Relaxed structures from a DFT study of gaseous BiH3; name: bismuth trihydride

They can include metastable forms and fragments. An ion may have rearranged or come apart. Learned potentials proposed many of the starting structures.

The neutral form of BiH3 (1 Bi and 3 H atoms, singlet), relaxed in ωB97X-D3(BJ):
4
pbc="F F F"
Bi -0.617 -0.033 -0.435
H 0.911 -0.865 -0.79
H 0.256 1.46 -0.034
H -0.551 -0.561 1.259

The cation of BiH3 (1 Bi and 3 H atoms, charge +1, doublet), relaxed in ωB97X-D3(BJ):
4
pbc="F F F"
Bi -0.827 -0.457 -0.846
H 0.886 -0.84 -1.087
H 0.013 0.967 0.752
H -0.071 0.33 1.181

The anion of BiH3 (1 Bi and 3 H atoms, charge -1, doublet), relaxed in ωB97X-D3(BJ):
4
pbc="F F F"
Bi -0.578 0.041 -0.302
H 1.043 -0.697 -0.433
H 0.35 1.779 -0.566
H -0.814 -1.123 1.301
